Relaxed crystal structures

LaPt5 (P6/mmm), relaxed in r2SCAN:
{"group": "P6/mmm", "cell": {"a": 5.419, "c": 4.405}, "sites": [["La", "1a", 0, 0, 0], ["Pt", "2c", "1/3", "2/3", 0], ["Pt", "3g", 0.5, 0, 0.5]]}

LaH2 (Fm-3m), relaxed in r2SCAN:
{"group": "Fm-3m", "cell": {"a": 5.666}, "sites": [["La", "4a", 0, 0, 0], ["H", "8c", 0.25, 0.25, 0.25]]}

LaRh2Si2 (I4/mmm), relaxed in r2SCAN:
{"group": "I4/mmm", "cell": {"a": 4.12, "c": 10.384}, "sites": [["La", "2a", 0, 0, 0], ["Rh", "4d", 0, 0.5, 0.25], ["Si", "4e", 0, 0, 0.3695]]}

LaB5C (P4mm), relaxed in r2SCAN:
{"group": "P4mm", "cell": {"a": 4.159, "c": 3.952}, "sites": [["La", "1a", 0, 0, 0], ["C", "1b", 0.5, 0.5, 0.2259], ["B", "1b", 0.5, 0.5, 0.8329], ["B", "4f", 0.1983, 0.5, 0.5149]]}

LaCo2B2 (I4/mmm), relaxed in r2SCAN:
{"group": "I4/mmm", "cell": {"a": 3.58, "c": 10.29}, "sites": [["La", "2a", 0, 0, 0], ["Co", "4d", 0, 0.5, 0.25], ["B", "4e", 0, 0, 0.3306]]}
